Relaxed point defects in Ga4SeS3 (P63/mmc)

Each is one defect in a periodic cell, named by the atoms that it adds and removes. Nearby atoms may have rearranged, and its site needn't be the most stable one. Unless it was free, the lattice is the bulk crystal's, which may come from another functional.

One S vacancy (Ga48S35Se12, charge +2), relaxed in r2SCAN+rVV10:
95
Lattice="10.8658 6.2734 0 0 12.5467 0 0 0 15.7498" pbc="T T T"
Se 7.085 4.203 1.546
Se 3.619 10.455 1.469
Se 0.158 4.198 1.592
S 9.058 7.322 1.635
S 7.264 10.445 1.646
S 9.04 13.602 1.63
S 10.837 16.741 1.642
S 1.858 1.095 1.701
S 5.389 7.247 1.726
S 1.855 7.255 1.746
S 5.389 13.634 1.691
Ga 9.017 5.246 2.692
Ga 7.247 8.345 2.702
Ga 10.863 8.328 2.718
Ga 3.63 8.374 2.72
Ga 1.789 11.5 2.697
Ga 5.45 11.501 2.695
Ga 9.072 11.528 2.684
Ga 7.237 14.623 2.712
Ga 10.852 14.63 2.689
Ga 2.12 5.156 2.767
Ga 5.171 5.167 2.786
Ga 3.628 14.635 2.831
Ga 9.071 5.242 5.132
Ga 7.252 8.362 5.147
Ga 1.802 11.498 5.139
Ga 5.448 11.501 5.136
Ga 9.028 11.522 5.126
Ga 7.26 14.608 5.145
Ga 10.854 14.645 5.132
Ga 1.885 5.215 5.25
Ga 10.851 8.313 5.151
Ga 3.638 8.384 5.156
Ga 3.631 2.134 5.299
Ga 5.388 5.22 5.252
S 1.82 7.328 6.169
S 5.433 7.329 6.205
S 9.05 7.309 6.211
S 0 10.458 6.183
S 7.251 10.459 6.185
S 1.804 13.58 6.206
S 5.454 13.579 6.208
S 9.067 13.585 6.198
Se 10.862 10.448 6.329
S 3.629 4.187 6.367
Se 3.627 10.474 6.387
Se 7.261 16.717 6.368
Se 3.62 2.09 9.379
Se 7.239 8.366 9.366
Se 10.865 14.641 9.359
S 1.806 5.231 9.526
S 5.43 5.232 9.53
S 9.051 5.228 9.527
S 3.618 8.366 9.52
S 10.863 8.367 9.525
S 1.807 11.505 9.531
S 5.432 11.506 9.529
S 9.052 11.501 9.523
S 7.243 14.639 9.528
Ga 1.785 1.035 10.581
Ga 3.618 4.21 10.572
Ga 7.243 4.182 10.581
Ga 1.826 7.314 10.573
Ga 5.409 7.313 10.575
Ga 9.072 7.307 10.575
Ga 3.621 10.457 10.575
Ga 7.244 10.48 10.577
Ga 10.86 10.458 10.578
Ga 5.458 13.582 10.583
Ga 9.039 13.581 10.576
Ga 10.863 16.75 10.578
Ga 1.791 1.044 13.023
Ga 0.001 4.184 13.021
Ga 3.619 4.209 13.007
Ga 7.241 4.182 13.024
Ga 1.827 7.31 13.013
Ga 5.409 7.309 13.014
Ga 9.075 7.306 13.02
Ga 3.622 10.456 13.019
Ga 7.247 10.481 13.019
Ga 5.454 13.59 13.025
Ga 9.038 13.581 13.017
Ga 10.863 16.751 13.019
S 1.814 5.232 14.064
S 5.424 5.23 14.063
S 9.053 5.229 14.07
S 3.619 8.361 14.065
S 10.864 8.366 14.072
S 1.809 11.507 14.062
S 5.435 11.506 14.064
S 9.057 11.503 14.071
S 7.248 14.637 14.073
Se 3.621 2.106 14.233
Se 0.002 8.364 14.229
Se 7.24 8.362 14.223

One S vacancy (Ga48S35Se12, charge -2), loosely relaxed in r2SCAN+rVV10:
95
Lattice="10.8658 6.2734 0 0 12.5467 0 0 0 15.7498" pbc="T T T"
Se 7.102 4.214 1.54
Se 3.66 10.499 1.529
Se 0.205 4.235 1.56
S 1.792 7.451 1.617
S 5.528 13.517 1.627
S 1.943 1.161 1.709
S 5.399 7.23 1.663
S 9.105 7.356 1.665
S 7.332 10.419 1.672
S 9.109 13.6 1.665
S 10.854 16.817 1.671
Ga 4.663 4.782 2.632
Ga 0.088 2.108 2.729
Ga 3.899 2.317 2.701
Ga 8.989 5.257 2.668
Ga 2.199 5.378 2.667
Ga 3.663 8.336 2.665
Ga 7.2 8.295 2.662
Ga 0.028 8.43 2.708
Ga 5.536 11.506 2.713
Ga 9.16 11.505 2.706
Ga 1.833 11.616 2.711
Ga 7.265 14.633 2.668
Ga 5.243 5.133 5.008
Ga 1.785 5.241 5.115
Ga 9.026 5.233 5.102
Ga 3.601 8.318 5.104
Ga 7.203 8.317 5.099
Ga 0.01 8.358 5.145
Ga 1.762 11.528 5.149
Ga 5.465 11.52 5.145
Ga 9.053 11.494 5.146
Ga 3.602 14.567 5.148
Ga 7.226 14.592 5.111
Ga 0.003 2.059 5.174
S 5.395 7.247 6.13
S 1.806 7.343 6.238
S 9.025 7.303 6.182
S 7.242 10.416 6.173
S 9.052 13.587 6.191
S 10.821 16.733 6.185
S 3.533 4.125 6.277
Se 7.175 4.181 6.279
Se 3.615 10.447 6.327
S 1.76 13.547 6.284
S 5.476 13.556 6.258
Se 10.828 10.436 6.411
Se 7.243 8.365 9.383
Se 3.624 14.633 9.381
Se 10.863 14.644 9.39
S 1.809 5.233 9.548
S 5.436 5.233 9.547
S 9.054 5.23 9.548
S 0.002 2.087 9.558
S 3.625 8.364 9.553
S 1.81 11.504 9.556
S 5.436 11.504 9.556
S 9.051 11.504 9.558
S 7.245 14.64 9.55
Ga 1.799 1.038 10.61
Ga 0.001 4.183 10.604
Ga 3.623 4.204 10.587
Ga 7.242 4.184 10.606
Ga 1.829 7.311 10.604
Ga 5.417 7.309 10.609
Ga 9.07 7.309 10.606
Ga 3.622 10.456 10.605
Ga 7.243 10.474 10.609
Ga 5.451 13.586 10.607
Ga 9.035 13.585 10.608
Ga 10.863 16.757 10.607
Ga 1.799 1.041 13.048
Ga 0.004 4.185 13.046
Ga 3.625 4.204 13.02
Ga 7.246 4.184 13.05
Ga 1.833 7.316 13.04
Ga 5.417 7.312 13.046
Ga 9.072 7.31 13.043
Ga 0 10.485 13.043
Ga 3.625 10.457 13.045
Ga 7.249 10.474 13.046
Ga 5.457 13.586 13.046
Ga 9.039 13.583 13.043
S 0.002 2.092 14.095
S 1.823 5.233 14.088
S 5.423 5.228 14.089
S 9.056 5.233 14.1
S 3.623 8.367 14.097
S 1.813 11.507 14.096
S 5.438 11.503 14.094
S 9.058 11.503 14.099
S 7.249 14.637 14.098
Se 3.628 2.106 14.264
Se 0.002 8.37 14.255
Se 7.244 8.365 14.266

One S vacancy (Ga48S35Se12, charge -1, atomic moments summing to 0.6 μB), relaxed in r2SCAN+rVV10:
95
Lattice="10.8658 6.2734 0 0 12.5467 0 0 0 15.7498" pbc="T T T"
Se 3.636 10.481 1.5
Se 0.188 4.216 1.562
Se 7.066 4.205 1.564
S 9.076 13.597 1.647
S 1.911 1.138 1.712
S 5.366 7.21 1.698
S 9.073 7.334 1.651
S 1.808 7.369 1.655
S 7.293 10.418 1.674
S 5.465 13.569 1.659
S 10.834 16.781 1.667
Ga 0.044 2.083 2.718
Ga 3.784 2.316 2.723
Ga 4.827 4.957 2.679
Ga 8.985 5.25 2.688
Ga 2.179 5.279 2.707
Ga 7.201 8.293 2.687
Ga 0.01 8.389 2.705
Ga 3.629 8.355 2.691
Ga 5.489 11.51 2.707
Ga 9.126 11.509 2.696
Ga 1.809 11.573 2.702
Ga 7.252 14.616 2.692
Ga 5.295 5.169 5.096
Ga 9.035 5.236 5.119
Ga 3.608 8.337 5.125
Ga 7.214 8.327 5.122
Ga 0.001 8.359 5.142
Ga 1.777 11.523 5.137
Ga 5.453 11.512 5.138
Ga 9.045 11.502 5.133
Ga 7.241 14.599 5.127
Ga 3.619 2.1 5.188
Ga 1.852 5.222 5.161
Ga 10.855 8.33 5.153
S 1.807 7.328 6.214
S 5.403 7.278 6.167
S 9.033 7.307 6.195
S 7.243 10.432 6.171
S 1.785 13.576 6.228
S 5.456 13.57 6.223
S 9.054 13.582 6.196
S 10.839 16.737 6.178
S 3.58 4.153 6.34
Se 7.201 4.177 6.317
Se 3.614 10.457 6.345
Se 10.851 10.445 6.366
Se -0.001 8.37 9.39
Se 7.245 8.367 9.385
Se 3.624 14.63 9.392
S 1.806 5.233 9.547
S 5.438 5.234 9.545
S 9.055 5.231 9.545
S 3.623 8.365 9.547
S 7.247 14.636 9.55
S 0.001 2.089 9.555
S 1.809 11.503 9.554
S 5.437 11.503 9.552
S 9.051 11.504 9.552
Ga 1.793 1.035 10.612
Ga 3.623 4.208 10.585
Ga 7.245 4.183 10.602
Ga 1.831 7.311 10.602
Ga 5.415 7.311 10.603
Ga 9.072 7.308 10.605
Ga 3.624 10.455 10.603
Ga 7.245 10.477 10.609
Ga 10.864 10.457 10.604
Ga 5.456 13.582 10.609
Ga 9.038 13.583 10.607
Ga 10.863 16.757 10.607
Ga 1.796 1.041 13.048
Ga 0.006 4.183 13.046
Ga 3.625 4.205 13.017
Ga 7.243 4.182 13.044
Ga 1.836 7.311 13.038
Ga 5.414 7.31 13.039
Ga 9.075 7.307 13.043
Ga 0 10.486 13.043
Ga 3.624 10.458 13.043
Ga 7.247 10.478 13.045
Ga 5.456 13.587 13.046
Ga 9.038 13.582 13.042
S 0.001 2.092 14.099
S 1.826 5.229 14.091
S 5.423 5.228 14.088
S 9.053 5.229 14.099
S 3.624 8.366 14.095
S 1.812 11.508 14.098
S 5.436 11.506 14.096
S 9.059 11.502 14.098
S 7.248 14.638 14.099
Se 3.627 2.108 14.262
Se 0.004 8.369 14.251
Se 7.242 8.363 14.257

One S vacancy (Ga48S35Se12, charge +1, atomic moments summing to 0.6 μB), loosely relaxed in r2SCAN+rVV10:
95
Lattice="10.8658 6.2734 0 0 12.5467 0 0 0 15.7498" pbc="T T T"
Se 7.086 4.2 1.546
Se 3.619 10.458 1.463
Se 0.153 4.193 1.566
S 9.053 7.318 1.626
S 7.259 10.441 1.648
S 9.046 13.598 1.623
S 10.842 16.74 1.643
S 1.862 1.104 1.691
S 1.858 7.243 1.717
S 5.377 7.235 1.707
S 5.383 13.643 1.688
Ga 2.142 5.125 2.747
Ga 9.017 5.243 2.689
Ga 0.001 8.343 2.685
Ga 7.232 8.329 2.694
Ga 10.861 8.329 2.704
Ga 3.623 8.365 2.708
Ga 1.796 11.515 2.691
Ga 5.445 11.511 2.691
Ga 9.081 11.521 2.68
Ga 7.24 14.616 2.702
Ga 3.625 2.191 2.791
Ga 5.13 5.136 2.765
Ga 9.065 5.239 5.128
Ga 10.842 8.324 5.136
Ga 3.628 8.368 5.144
Ga 7.245 8.36 5.137
Ga 1.798 11.51 5.131
Ga 5.447 11.509 5.129
Ga 9.036 11.518 5.121
Ga 7.262 14.61 5.135
Ga 10.859 14.634 5.128
Ga 1.885 5.215 5.217
Ga 5.372 5.215 5.225
Ga 3.624 2.151 5.265
S 1.799 1.046 6.19
S 1.816 7.324 6.178
S 5.43 7.325 6.197
S 9.045 7.308 6.202
S -0.001 10.456 6.172
S 7.248 10.461 6.175
S 5.447 13.59 6.191
S 9.062 13.583 6.196
Se 10.865 10.448 6.332
S 3.622 4.187 6.369
Se 3.622 10.47 6.366
Se 7.251 16.719 6.359
Se 0.001 8.368 9.377
Se 7.244 8.367 9.38
Se 3.623 14.634 9.391
S 0 2.092 9.54
S 1.806 5.232 9.538
S 5.436 5.233 9.541
S 9.055 5.23 9.539
S 3.622 8.367 9.536
S 1.808 11.504 9.545
S 5.438 11.504 9.541
S 9.054 11.504 9.538
S 7.246 14.636 9.541
Ga 1.788 1.034 10.598
Ga 3.621 4.211 10.583
Ga 1.831 7.313 10.59
Ga 5.413 7.313 10.591
Ga 9.075 7.308 10.593
Ga 3.625 10.458 10.592
Ga 7.248 10.48 10.596
Ga 10.862 10.457 10.594
Ga 5.46 13.58 10.598
Ga 9.04 13.582 10.595
Ga 7.247 16.728 10.595
Ga 10.863 16.752 10.596
Ga 1.792 1.043 13.038
Ga 0.005 4.183 13.037
Ga 3.622 4.208 13.017
Ga 7.242 4.182 13.037
Ga 1.834 7.309 13.03
Ga 5.411 7.31 13.03
Ga 9.077 7.305 13.036
Ga 0.002 10.481 13.036
Ga 3.623 10.457 13.035
Ga 7.247 10.483 13.036
Ga 5.457 13.588 13.038
Ga 9.04 13.58 13.035
S 0 2.092 14.092
S 1.82 5.23 14.084
S 5.423 5.229 14.081
S 9.054 5.226 14.09
S 3.622 8.363 14.087
S 1.812 11.509 14.085
S 5.434 11.507 14.086
S 9.06 11.5 14.09
S 7.249 14.638 14.09
Se 3.624 2.106 14.249
Se 0.007 8.365 14.245
Se 7.242 8.364 14.24

One S vacancy (Ga112S83Se28), relaxed in r2SCAN+rVV10:
223
Lattice="7.2439 0 -15.7498 3.6219 18.8201 0 18.1097 6.2734 0" pbc="T T T"
Se 18.122 10.447 -14.259
Se 10.871 10.455 -14.269
Se 14.485 16.734 -14.26
Se 21.733 16.726 -14.259
Se 25.334 23.009 -14.256
Se 7.413 4.193 -14.202
Se 14.318 4.193 -14.203
S 9.115 1.114 -14.054
S 18.048 4.181 -14.101
S 9.117 7.224 -14.064
S 12.618 7.226 -14.064
S 16.276 7.307 -14.116
S 19.912 7.318 -14.109
S 23.557 7.327 -14.112
S 14.475 10.425 -14.099
S 21.789 10.46 -14.105
S 12.678 13.596 -14.104
S 16.291 13.588 -14.106
S 19.926 13.596 -14.109
S 23.565 13.583 -14.115
S 25.377 16.702 -14.103
S 10.875 16.76 -14.101
S 18.089 16.755 -14.097
S 16.24 19.938 -14.056
S 19.899 19.867 -14.114
S 23.544 19.859 -14.102
S 27.165 19.873 -14.104
Ga 16.232 5.238 -13.052
Ga 19.861 5.238 -13.054
Ga 18.093 8.327 -13.053
Ga 21.736 8.363 -13.058
Ga 9.046 11.514 -13.052
Ga 16.274 11.499 -13.057
Ga 19.97 11.51 -13.06
Ga 23.608 11.512 -13.053
Ga 18.106 14.644 -13.055
Ga 21.747 14.603 -13.054
Ga 25.394 14.587 -13.054
Ga 10.87 14.654 -13.051
Ga 23.579 17.769 -13.054
Ga 21.715 20.902 -13.055
Ga 27.179 24.07 -13.051
Ga 7.253 2.072 -13.039
Ga 10.866 2.28 -12.98
Ga 9.418 5.102 -13.016
Ga 12.323 5.108 -13.013
Ga 10.866 8.344 -13.044
Ga 14.451 8.312 -13.05
Ga 12.696 11.511 -13.049
Ga 14.487 14.616 -13.046
Ga 12.678 17.815 -13.041
Ga 16.29 17.821 -13.04
Ga 19.898 17.79 -13.049
Ga 18.101 20.893 -13.037
Ga 25.352 20.891 -13.048
Ga 7.234 2.066 -10.61
Ga 9.131 5.214 -10.57
Ga 12.597 5.216 -10.566
Ga 16.295 5.243 -10.619
Ga 19.882 5.241 -10.619
Ga 18.097 8.337 -10.619
Ga 7.255 8.353 -10.618
Ga 10.864 8.352 -10.612
Ga 14.474 8.35 -10.612
Ga 21.733 8.363 -10.617
Ga 9.04 11.517 -10.617
Ga 12.694 11.51 -10.613
Ga 16.273 11.507 -10.622
Ga 19.952 11.514 -10.625
Ga 23.541 11.513 -10.62
Ga 10.866 14.642 -10.609
Ga 14.489 14.613 -10.612
Ga 18.106 14.64 -10.615
Ga 21.738 14.609 -10.62
Ga 9.069 17.792 -10.614
Ga 12.659 17.792 -10.608
Ga 16.31 17.794 -10.607
Ga 19.902 17.789 -10.614
Ga 23.568 17.782 -10.619
Ga 18.119 20.886 -10.606
Ga 21.724 20.904 -10.612
Ga 25.35 20.888 -10.615
Ga 10.864 2.165 -10.51
S 9.063 7.315 -9.552
S 16.292 7.317 -9.555
S 19.913 7.321 -9.566
S 14.485 10.449 -9.563
S 7.251 10.451 -9.567
S 21.743 10.458 -9.569
S 9.052 13.596 -9.557
S 12.679 13.592 -9.556
S 16.298 13.585 -9.56
S 19.922 13.592 -9.566
S 23.547 13.589 -9.561
S 10.862 16.74 -9.557
S 18.106 16.736 -9.561
S 12.67 19.869 -9.55
S 23.543 19.861 -9.56
S 21.712 23.002 -9.567
S 5.428 1.045 -9.547
S 12.664 7.317 -9.549
S 16.302 19.871 -9.548
S 19.921 19.861 -9.542
Se 7.251 4.181 -9.4
S 10.864 4.192 -9.381
Se 14.478 4.181 -9.397
Se 10.864 10.464 -9.39
Se 18.115 10.457 -9.416
Se 14.486 16.729 -9.395
Se 21.735 16.724 -9.408
Se 25.342 23.006 -9.408
Se 3.62 2.086 -6.376
Se 7.246 8.364 -6.373
Se 14.489 8.369 -6.367
Se 10.862 14.638 -6.368
Se 18.113 14.637 -6.369
Se 14.487 20.91 -6.356
Se 21.731 20.914 -6.368
S 7.245 2.09 -6.214
S 5.438 5.227 -6.224
S 9.055 5.234 -6.211
S 12.676 5.232 -6.209
S 16.3 5.23 -6.216
S 10.863 8.367 -6.213
S 18.111 8.364 -6.214
S 5.435 11.502 -6.216
S 9.05 11.502 -6.216
S 12.679 11.505 -6.215
S 16.299 11.505 -6.214
S 19.921 11.502 -6.224
S 7.241 14.636 -6.215
S 14.489 14.638 -6.214
S 21.735 14.634 -6.222
S 9.054 17.778 -6.211
S 12.673 17.777 -6.216
S 16.301 17.776 -6.216
S 19.92 17.775 -6.217
S 18.107 20.912 -6.213
S 23.541 24.051 -6.213
Ga 3.624 4.206 -5.177
Ga 7.247 4.183 -5.16
Ga 10.865 4.213 -5.154
Ga 5.416 7.304 -5.164
Ga 9.075 7.312 -5.153
Ga 12.655 7.313 -5.157
Ga 16.321 7.308 -5.158
Ga 19.9 7.308 -5.154
Ga 7.242 10.477 -5.157
Ga 10.864 10.461 -5.16
Ga 14.488 10.485 -5.156
Ga 18.112 10.458 -5.16
Ga 5.451 13.579 -5.157
Ga 9.03 13.578 -5.156
Ga 12.698 13.583 -5.158
Ga 16.279 13.584 -5.156
Ga 19.949 13.578 -5.163
Ga 7.241 16.727 -5.158
Ga 14.487 16.731 -5.161
Ga 21.733 16.726 -5.165
Ga 10.865 16.753 -5.158
Ga 18.111 16.754 -5.159
Ga 9.075 19.858 -5.157
Ga 12.653 19.851 -5.152
Ga 16.322 19.851 -5.153
Ga 19.899 19.854 -5.16
Ga 18.11 23.005 -5.157
Ga 21.73 23.031 -5.156
Ga 1.796 1.035 -2.717
Ga 3.621 4.207 -2.746
Ga 7.238 4.186 -2.717
Ga 10.861 4.213 -2.718
Ga 5.407 7.304 -2.728
Ga 9.072 7.308 -2.716
Ga 12.654 7.314 -2.722
Ga 16.326 7.304 -2.722
Ga 3.623 10.453 -2.723
Ga 7.245 10.476 -2.721
Ga 10.865 10.458 -2.717
Ga 14.491 10.481 -2.719
Ga 18.112 10.451 -2.717
Ga 5.457 13.581 -2.721
Ga 9.033 13.579 -2.721
Ga 12.698 13.581 -2.722
Ga 16.279 13.578 -2.719
Ga 19.942 13.577 -2.727
Ga 7.249 16.732 -2.716
Ga 14.488 16.732 -2.718
Ga 10.868 16.762 -2.722
Ga 18.112 16.756 -2.723
Ga 9.077 19.864 -2.719
Ga 12.654 19.859 -2.718
Ga 16.325 19.852 -2.719
Ga 19.901 19.854 -2.724
Ga 18.112 23.005 -2.716
Ga 21.736 23.029 -2.72
S 1.82 5.225 -1.671
S 5.419 5.227 -1.67
S 9.049 5.229 -1.659
S 12.675 5.235 -1.666
S 3.621 8.361 -1.67
S 10.863 8.365 -1.663
S 18.112 8.36 -1.662
S 5.436 11.501 -1.668
S 9.052 11.502 -1.662
S 12.68 11.504 -1.664
S 16.302 11.5 -1.661
S 7.246 14.638 -1.663
S 14.488 14.637 -1.666
S 5.436 17.778 -1.661
S 9.059 17.784 -1.664
S 12.677 17.779 -1.662
S 16.302 17.774 -1.663
S 19.922 17.776 -1.667
S 10.865 20.915 -1.659
S 18.113 20.91 -1.664
S 19.925 24.049 -1.661
Se 3.623 2.108 -1.506
Se 7.235 8.361 -1.508
Se 14.491 8.363 -1.513
Se 3.624 14.639 -1.512
Se 10.865 14.643 -1.514
Se 18.115 14.637 -1.514
Se 14.49 20.913 -1.514

One S vacancy (Ga48S35Se12, charge +1, atomic moments summing to 0.5 μB), relaxed in HSE06:
95
Lattice="10.8658 6.2734 0 0 12.5467 0 0 0 15.7498" pbc="T T T"
Se 0.133 4.195 1.531
Se 7.107 4.2 1.531
Se 3.622 10.452 1.468
S 9.063 7.324 1.627
S 7.268 10.444 1.637
S 9.039 13.602 1.624
S 10.839 16.734 1.637
S 1.843 1.071 1.657
S 1.835 7.283 1.67
S 5.4 7.279 1.671
S 5.399 13.611 1.664
Ga 0.002 2.067 2.7
Ga 9.034 5.251 2.679
Ga 7.251 8.349 2.685
Ga 3.618 8.357 2.697
Ga 1.783 11.49 2.683
Ga 5.463 11.482 2.684
Ga 9.074 11.525 2.671
Ga 7.235 14.617 2.701
Ga 10.851 14.628 2.679
Ga 1.972 5.247 2.779
Ga 5.288 5.257 2.793
Ga 3.619 14.459 2.844
Ga 9.077 5.25 5.128
Ga 10.853 8.326 5.142
Ga 3.624 8.365 5.141
Ga 7.258 8.362 5.139
Ga 1.793 11.491 5.136
Ga 5.453 11.489 5.136
Ga 9.029 11.525 5.12
Ga 7.258 14.602 5.144
Ga 10.849 14.642 5.132
Ga 1.861 5.236 5.25
Ga 3.623 2.11 5.297
Ga 5.389 5.239 5.258
S 1.811 7.341 6.19
S 5.43 7.343 6.205
S 9.054 7.313 6.2
S 7.254 10.455 6.18
S 1.793 13.573 6.203
S 5.452 13.571 6.202
S 9.059 13.586 6.198
S 10.858 16.731 6.181
S 3.623 4.18 6.312
Se 10.849 10.448 6.339
Se 3.622 10.463 6.364
Se 7.262 16.719 6.351
Se 3.622 2.091 9.396
Se 0.001 8.368 9.391
Se 7.245 8.367 9.39
S 0.004 2.093 9.544
S 1.809 5.23 9.539
S 5.437 5.232 9.541
S 9.054 5.232 9.538
S 3.622 8.369 9.538
S 1.808 11.505 9.545
S 5.438 11.505 9.543
S 9.057 11.505 9.541
S 7.244 14.639 9.544
Ga 1.788 1.033 10.596
Ga 3.622 4.214 10.583
Ga 7.247 4.184 10.591
Ga 1.836 7.309 10.588
Ga 5.409 7.311 10.588
Ga 9.079 7.308 10.59
Ga 3.624 10.46 10.587
Ga 7.248 10.484 10.591
Ga 10.864 10.458 10.592
Ga 5.458 13.58 10.595
Ga 9.034 13.581 10.591
Ga 10.862 16.759 10.591
Ga 1.787 1.039 13.042
Ga 0.005 4.185 13.043
Ga 3.622 4.214 13.025
Ga 7.242 4.185 13.042
Ga 1.838 7.309 13.035
Ga 5.41 7.308 13.033
Ga 9.078 7.305 13.038
Ga 0.001 10.486 13.037
Ga 3.624 10.459 13.037
Ga 7.245 10.487 13.037
Ga 5.46 13.585 13.042
Ga 9.034 13.58 13.038
S 1.82 5.233 14.087
S 5.425 5.23 14.084
S 9.054 5.227 14.088
S 3.624 8.367 14.084
S 10.863 8.367 14.09
S 1.812 11.507 14.085
S 5.433 11.507 14.087
S 9.058 11.502 14.087
S 7.247 14.641 14.091
Se 3.624 2.104 14.239
Se 0.003 8.367 14.234
Se 7.242 8.367 14.232

One S vacancy (Ga48S35Se12), relaxed in HSE06:
95
Lattice="10.8658 6.2734 0 0 12.5467 0 0 0 15.7498" pbc="T T T"
Se 0.155 4.189 1.542
Se 7.087 4.197 1.544
Se 3.621 10.46 1.476
S 9.045 7.314 1.629
S 9.052 13.592 1.627
S 1.864 1.123 1.683
S 1.865 7.231 1.686
S 5.371 7.221 1.685
S 7.257 10.44 1.658
S 5.38 13.659 1.689
S 10.85 16.735 1.66
Ga 2.172 5.098 2.721
Ga 5.083 5.103 2.731
Ga 9.014 5.238 2.684
Ga 0.024 8.322 2.679
Ga 3.619 8.347 2.694
Ga 7.21 8.315 2.685
Ga 10.857 8.337 2.693
Ga 1.8 11.54 2.683
Ga 5.447 11.528 2.684
Ga 9.097 11.51 2.675
Ga 7.245 14.615 2.697
Ga 3.622 2.262 2.767
Ga 9.063 5.245 5.129
Ga 7.235 8.349 5.135
Ga 10.85 8.336 5.136
Ga 0.008 8.353 5.13
Ga 3.62 8.356 5.139
Ga 1.795 11.517 5.13
Ga 5.451 11.512 5.13
Ga 9.049 11.517 5.122
Ga 7.26 14.609 5.139
Ga 3.621 2.176 5.247
Ga 1.895 5.214 5.183
Ga 5.347 5.214 5.191
S 1.805 1.048 6.183
S 1.818 7.319 6.188
S 5.422 7.322 6.192
S 9.049 7.317 6.195
S 7.251 10.455 6.162
S 5.437 13.593 6.18
S 9.065 13.587 6.191
S 10.862 16.73 6.164
Se 0.006 4.18 6.334
Se 7.24 4.18 6.338
S 3.619 4.195 6.382
Se 3.622 10.47 6.352
Se 0 8.368 9.391
Se 7.247 8.368 9.392
Se 3.622 14.63 9.396
S 1.808 5.232 9.543
S 5.438 5.233 9.547
S 3.621 8.367 9.544
S 1.811 11.504 9.549
S 5.435 11.505 9.547
S 9.054 11.501 9.549
S 7.247 14.637 9.549
S 9.057 17.774 9.546
S 0.001 2.092 9.551
Ga 1.787 1.033 10.602
Ga 0.001 4.185 10.597
Ga 3.622 4.209 10.581
Ga 7.246 4.182 10.596
Ga 1.833 7.309 10.594
Ga 5.412 7.312 10.594
Ga 9.077 7.305 10.597
Ga 0.001 10.483 10.599
Ga 3.624 10.458 10.594
Ga 7.244 10.483 10.599
Ga 5.459 13.58 10.601
Ga 9.037 13.58 10.599
Ga 1.789 1.038 13.05
Ga 0.004 4.183 13.049
Ga 3.624 4.21 13.024
Ga 7.243 4.181 13.048
Ga 1.837 7.307 13.042
Ga 5.411 7.308 13.04
Ga 9.076 7.305 13.046
Ga 3.626 10.458 13.046
Ga 7.247 10.482 13.047
Ga 5.458 13.585 13.05
Ga 9.036 13.579 13.047
Ga 10.865 16.758 13.047
S 1.822 5.227 14.091
S 5.425 5.228 14.088
S 9.051 5.228 14.098
S 3.624 8.365 14.091
S 10.864 8.365 14.097
S 1.812 11.505 14.092
S 5.437 11.507 14.095
S 9.058 11.501 14.097
S 7.247 14.638 14.098
Se 0.005 8.365 14.247
Se 7.241 8.363 14.248
Se 3.623 2.106 14.251

One S vacancy (Ga48S35Se12, charge -1, atomic moments summing to 0.6 μB), relaxed in HSE06:
95
Lattice="10.8658 6.2734 0 0 12.5467 0 0 0 15.7498" pbc="T T T"
Se 3.635 10.481 1.508
Se 0.194 4.218 1.557
Se 7.057 4.205 1.553
S 1.91 1.143 1.705
S 5.372 7.214 1.683
S 9.07 7.334 1.653
S 1.808 7.367 1.651
S 7.296 10.416 1.674
S 5.464 13.568 1.656
S 9.078 13.597 1.653
S 10.83 16.786 1.673
Ga 0.044 2.085 2.708
Ga 3.783 2.301 2.722
Ga 4.826 4.963 2.665
Ga 8.973 5.248 2.678
Ga 2.18 5.28 2.696
Ga 3.635 8.345 2.681
Ga 7.196 8.293 2.677
Ga 0.013 8.393 2.697
Ga 5.494 11.511 2.7
Ga 9.129 11.505 2.686
Ga 1.806 11.582 2.693
Ga 7.248 14.62 2.683
Ga 5.294 5.172 5.093
Ga 9.041 5.234 5.124
Ga 3.608 8.336 5.129
Ga 7.22 8.33 5.126
Ga 1.78 11.52 5.143
Ga 5.453 11.515 5.145
Ga 9.043 11.502 5.137
Ga 7.245 14.597 5.133
Ga 10.864 14.628 5.147
Ga 3.618 2.094 5.199
Ga 1.853 5.225 5.162
Ga 10.852 8.329 5.157
S 1.806 7.33 6.215
S 5.407 7.281 6.163
S 9.034 7.304 6.198
S 7.242 10.434 6.174
S 1.781 13.573 6.228
S 5.459 13.573 6.227
S 9.055 13.578 6.202
S 10.844 16.731 6.18
S 3.579 4.152 6.332
Se 7.199 4.181 6.312
Se 10.853 10.446 6.366
Se 3.616 10.454 6.351
Se -0.001 8.367 9.393
Se 7.244 8.367 9.391
Se 3.622 14.632 9.385
S 1.81 5.231 9.543
S 5.432 5.229 9.545
S 9.055 5.228 9.55
S 3.624 8.367 9.548
S 0.005 2.091 9.556
S 1.811 11.508 9.553
S 5.434 11.505 9.553
S 9.057 11.501 9.554
S 7.241 14.639 9.552
Ga 1.795 1.037 10.608
Ga 0.005 4.185 10.601
Ga 3.621 4.205 10.583
Ga 7.242 4.185 10.599
Ga 1.834 7.308 10.597
Ga 5.412 7.306 10.598
Ga 9.077 7.307 10.599
Ga 0.001 10.485 10.601
Ga 3.622 10.458 10.598
Ga 7.245 10.482 10.602
Ga 5.452 13.583 10.604
Ga 9.033 13.581 10.6
Ga 3.625 4.211 13.029
Ga 1.836 7.313 13.045
Ga 5.414 7.312 13.047
Ga 9.073 7.307 13.049
Ga 9.037 13.582 13.048
Ga 10.863 16.757 13.049
Ga 1.789 1.037 13.057
Ga 0 4.184 13.054
Ga 3.625 10.458 13.05
Ga 7.249 10.478 13.051
Ga 5.462 13.583 13.054
Ga 7.248 16.73 13.053
S 1.819 5.231 14.091
S 5.429 5.23 14.09
S 9.055 5.232 14.103
S 3.624 8.367 14.096
S 10.862 8.366 14.101
S 1.81 11.502 14.096
S 5.438 11.502 14.097
S 9.056 11.505 14.101
S 7.251 14.639 14.101
Se 3.626 2.104 14.255
Se 0.003 8.367 14.255
Se 7.242 8.365 14.262
